Relaxed structures: P-3m1 PdTe2(0001) on R3m ZrCl2(0001)

9 cells of PdTe2(0001) on 13 of ZrCl2(0001), with [1-210] along [52-70]; the film is strained by +0.4% and +0.4% in the plane and −0.4% along its normal. The learned potential PET-MAD placed the film on the substrate, for up to three pairs of terminations. DFT then relaxed up to 6 Å on each side of the interface, with the rest of the substrate held and the rest of the film rigid, and the same atoms of each slab alone.

The interface (104 Cl, 27 Pd, 54 Te and 52 Zr atoms), relaxed in r2SCAN+rVV10:
237
Lattice="-3.3889 11.7394 0 -8.4722 -8.8046 0 0 0 53.76" pbc="T T F"
Cl -8.472 -4.893 7.252
Cl -5.083 -4.893 7.252
Cl -10.166 -1.958 7.252
Cl -6.777 -1.958 7.252
Cl -3.389 -1.958 7.252
Cl -8.472 0.977 7.252
Cl -5.083 0.977 7.252
Cl -1.694 0.977 7.252
Cl -10.166 3.912 7.252
Cl -6.777 3.912 7.252
Cl -3.389 3.912 7.252
Cl -5.083 6.847 7.252
Cl -3.389 9.781 7.252
Zr -6.778 -5.87 8.97
Zr -8.473 -2.935 8.97
Zr -5.084 -2.935 8.97
Zr -10.167 0 8.97
Zr -6.778 0 8.97
Zr -3.389 0 8.97
Zr -0.001 0 8.97
Zr -8.473 2.935 8.97
Zr -5.084 2.935 8.97
Zr -1.695 2.935 8.97
Zr -6.778 5.87 8.97
Zr -3.389 5.87 8.97
Zr -5.084 8.805 8.97
Cl -8.472 -4.892 10.683
Cl -5.083 -4.892 10.683
Cl -10.166 -1.957 10.683
Cl -6.778 -1.957 10.683
Cl -3.389 -1.957 10.683
Cl -8.472 0.978 10.683
Cl -5.083 0.978 10.683
Cl -1.694 0.978 10.683
Cl -10.166 3.913 10.683
Cl -6.778 3.913 10.683
Cl -3.389 3.913 10.683
Cl -5.083 6.848 10.683
Cl -3.389 9.782 10.683
Cl -6.778 -5.87 13.707
Cl -8.472 -2.935 13.707
Cl -5.083 -2.935 13.707
Cl -10.167 0 13.707
Cl -6.778 0 13.707
Cl -3.389 0 13.707
Cl 0 0 13.707
Cl -8.472 2.935 13.707
Cl -5.083 2.935 13.707
Cl -1.694 2.935 13.707
Cl -6.778 5.87 13.707
Cl -3.389 5.87 13.707
Cl -5.083 8.805 13.707
Zr -8.472 -6.848 15.421
Zr -6.778 -3.913 15.421
Zr -8.472 -0.978 15.421
Zr -5.083 -0.978 15.421
Zr -1.694 -0.978 15.421
Zr -10.167 1.957 15.421
Zr -6.778 1.957 15.421
Zr -3.389 1.957 15.421
Zr -8.472 4.891 15.421
Zr -5.083 4.891 15.421
Zr -1.694 4.891 15.421
Zr -6.778 7.826 15.421
Zr -3.389 7.826 15.421
Cl -6.778 -5.87 17.135
Cl -8.472 -2.935 17.135
Cl -5.083 -2.935 17.135
Cl -10.167 0 17.135
Cl -6.778 0 17.135
Cl -3.389 0 17.135
Cl 0 0 17.135
Cl -8.472 2.935 17.135
Cl -5.083 2.935 17.135
Cl -1.694 2.935 17.135
Cl -6.778 5.87 17.135
Cl -3.389 5.87 17.135
Cl -5.083 8.805 17.135
Cl -8.472 -6.848 20.181
Cl -6.778 -3.913 20.181
Cl -8.472 -0.978 20.181
Cl -5.083 -0.978 20.181
Cl -1.694 -0.978 20.181
Cl -10.167 1.957 20.181
Cl -6.778 1.957 20.181
Cl -3.389 1.957 20.181
Cl -8.472 4.891 20.181
Cl -5.083 4.891 20.181
Cl -1.694 4.891 20.181
Cl -6.778 7.826 20.181
Cl -3.389 7.826 20.181
Zr -8.472 -4.891 21.895
Zr -5.083 -4.891 21.895
Zr -10.167 -1.957 21.895
Zr -6.778 -1.957 21.895
Zr -3.389 -1.957 21.895
Zr -8.472 0.978 21.895
Zr -5.083 0.978 21.895
Zr -1.694 0.978 21.895
Zr -10.167 3.913 21.895
Zr -6.778 3.913 21.895
Zr -3.389 3.913 21.895
Zr -5.083 6.848 21.895
Zr -3.389 9.783 21.895
Cl -8.472 -6.848 23.609
Cl -6.778 -3.913 23.609
Cl -8.472 -0.978 23.609
Cl -5.083 -0.978 23.609
Cl -1.694 -0.978 23.609
Cl -10.167 1.957 23.609
Cl -6.778 1.957 23.609
Cl -3.389 1.957 23.609
Cl -8.472 4.891 23.609
Cl -5.083 4.891 23.609
Cl -1.694 4.891 23.609
Cl -6.778 7.826 23.609
Cl -3.389 7.826 23.609
Cl -8.471 -4.902 26.622
Cl -5.073 -4.895 26.628
Cl -10.179 -1.956 26.625
Cl -6.775 -1.95 26.61
Cl -3.378 -1.947 26.634
Cl -8.48 0.987 26.632
Cl -5.079 0.99 26.636
Cl -1.69 0.977 26.644
Cl -10.165 3.907 26.642
Cl -6.776 3.915 26.647
Cl -3.392 3.911 26.643
Cl -5.083 6.85 26.644
Cl -3.394 9.788 26.644
Zr -6.77 -5.869 28.34
Zr -8.472 -2.936 28.318
Zr -5.081 -2.928 28.328
Zr -10.171 -0.002 28.346
Zr -6.782 0.006 28.332
Zr -8.47 -8.803 28.364
Zr -3.389 0.008 28.354
Zr -8.472 2.936 28.359
Zr -5.084 2.939 28.362
Zr -1.691 2.935 28.351
Zr -6.774 5.873 28.359
Zr -3.39 5.867 28.353
Zr -5.084 8.808 28.359
Cl -8.454 -4.882 30.033
Cl -5.083 -4.868 30.045
Cl -10.153 -1.972 30.038
Cl -6.786 -1.956 30.012
Cl -3.404 -1.946 30.055
Cl -8.48 0.964 30.052
Cl -5.101 0.975 30.058
Cl -1.692 0.984 30.074
Cl -10.16 3.923 30.07
Cl -6.781 3.917 30.079
Cl -3.378 3.91 30.07
Cl -5.08 6.851 30.074
Cl -3.388 9.777 30.074
Te -9.365 -4.945 33.541
Te -10.472 -1.017 33.538
Te -3.687 0.922 33.529
Te -7.63 1.913 33.532
Te -11.603 2.882 33.519
Te -4.829 4.837 33.528
Te -8.779 5.798 33.536
Te -5.943 8.735 33.528
Te -6.507 -2.016 33.557
Pd -7.655 -6.579 34.886
Pd -4.817 -3.653 34.893
Pd -8.78 -2.661 34.893
Pd -1.996 -0.713 34.882
Pd -5.946 0.273 34.895
Pd -9.902 1.259 34.886
Pd -3.137 3.204 34.896
Pd -7.08 4.184 34.9
Pd -4.255 7.118 34.893
Te -7.086 -4.305 36.229
Te -4.254 -1.373 36.228
Te -8.213 -0.383 36.229
Te -1.442 1.562 36.227
Te -5.392 2.546 36.239
Te -9.347 3.53 36.23
Te -2.568 5.479 36.234
Te -6.512 6.456 36.237
Te -3.689 9.397 36.225
Te -9.337 -4.941 38.668
Te -6.513 -2.006 38.668
Te -10.467 -1.028 38.668
Te -3.689 0.928 38.668
Te -7.643 1.907 38.668
Te -11.597 2.885 38.668
Te -4.819 4.841 38.668
Te -8.773 5.82 38.668
Te -5.948 8.755 38.668
Pd -7.643 -6.572 40.025
Pd -4.819 -3.637 40.025
Pd -8.773 -2.658 40.025
Pd -1.995 -0.702 40.025
Pd -5.949 0.276 40.025
Pd -9.903 1.255 40.025
Pd -3.125 3.211 40.025
Pd -7.079 4.189 40.025
Pd -4.255 7.124 40.025
Te -7.078 -4.289 41.382
Te -4.254 -1.354 41.382
Te -8.208 -0.375 41.382
Te -1.43 1.581 41.382
Te -5.384 2.559 41.382
Te -9.338 3.538 41.382
Te -2.56 5.494 41.382
Te -6.513 6.473 41.382
Te -3.689 9.407 41.382
Te -9.341 -4.943 43.829
Te -6.517 -2.008 43.829
Te -10.471 -1.03 43.829
Te -3.693 0.927 43.829
Te -7.647 1.905 43.829
Te -11.6 2.883 43.829
Te -4.823 4.84 43.829
Te -8.776 5.818 43.829
Te -5.952 8.753 43.829
Pd -7.646 -6.573 45.163
Pd -4.822 -3.638 45.163
Pd -8.775 -2.659 45.163
Pd -1.998 -0.703 45.163
Pd -5.951 0.275 45.163
Pd -9.905 1.254 45.163
Pd -3.127 3.21 45.163
Pd -7.081 4.189 45.163
Pd -4.257 7.123 45.163
Te -7.081 -4.29 46.52
Te -4.256 -1.355 46.52
Te -8.21 -0.377 46.52
Te -1.432 1.58 46.52
Te -5.386 2.558 46.52
Te -9.34 3.537 46.52
Te -2.562 5.493 46.52
Te -6.516 6.471 46.52
Te -3.692 9.406 46.52

The strained slab of P-3m1 PdTe2(0001) alone (27 Pd and 54 Te atoms), relaxed in r2SCAN+rVV10:
81
Lattice="-3.3889 11.7394 0 -8.4722 -8.8046 0 0 0 26.88" pbc="T T F"
Te -9.34 -4.952 6.946
Te -6.517 -2.017 6.946
Te -10.471 -1.039 6.947
Te -3.693 0.918 6.947
Te -7.646 1.896 6.946
Te -11.6 2.874 6.946
Te -4.823 4.831 6.948
Te -8.777 5.809 6.947
Te -5.952 8.744 6.946
Pd -7.648 -6.583 8.303
Pd -4.823 -3.647 8.302
Pd -8.777 -2.67 8.303
Pd -1.999 -0.713 8.302
Pd -5.953 0.265 8.302
Pd -9.906 1.244 8.303
Pd -3.128 3.201 8.302
Pd -7.083 4.178 8.302
Pd -4.259 7.114 8.302
Te -7.082 -4.299 9.635
Te -4.259 -1.363 9.635
Te -8.212 -0.386 9.636
Te -1.435 1.571 9.635
Te -5.388 2.549 9.634
Te -9.342 3.528 9.636
Te -2.565 5.484 9.635
Te -6.519 6.461 9.635
Te -3.694 9.397 9.635
Te -9.338 -4.953 12.083
Te -6.514 -2.018 12.083
Te -10.467 -1.04 12.083
Te -3.69 0.917 12.083
Te -7.643 1.895 12.083
Te -11.597 2.873 12.083
Te -4.819 4.83 12.083
Te -8.773 5.808 12.083
Te -5.949 8.743 12.083
Pd -7.644 -6.583 13.44
Pd -4.82 -3.648 13.44
Pd -8.774 -2.67 13.44
Pd -1.996 -0.713 13.44
Pd -5.949 0.265 13.44
Pd -9.903 1.243 13.44
Pd -3.125 3.2 13.44
Pd -7.079 4.178 13.44
Pd -4.255 7.113 13.44
Te -7.079 -4.3 14.796
Te -4.255 -1.365 14.796
Te -8.208 -0.387 14.796
Te -1.431 1.57 14.796
Te -5.384 2.548 14.796
Te -9.338 3.526 14.796
Te -2.56 5.483 14.796
Te -6.514 6.461 14.796
Te -3.69 9.396 14.796
Te -9.342 -4.954 17.244
Te -6.517 -2.02 17.244
Te -10.471 -1.041 17.244
Te -3.693 0.915 17.244
Te -7.647 1.894 17.244
Te -11.601 2.872 17.244
Te -4.823 4.828 17.244
Te -8.777 5.807 17.244
Te -5.953 8.742 17.244
Pd -7.646 -6.584 18.577
Pd -4.822 -3.649 18.577
Pd -8.776 -2.671 18.577
Pd -1.998 -0.714 18.577
Pd -5.952 0.264 18.577
Pd -9.905 1.242 18.577
Pd -3.128 3.199 18.577
Pd -7.081 4.177 18.577
Pd -4.257 7.112 18.577
Te -7.081 -4.301 19.934
Te -4.257 -1.366 19.934
Te -8.211 -0.388 19.934
Te -1.433 1.568 19.934
Te -5.386 2.547 19.934
Te -9.34 3.525 19.934
Te -2.562 5.482 19.934
Te -6.516 6.46 19.934
Te -3.692 9.395 19.934
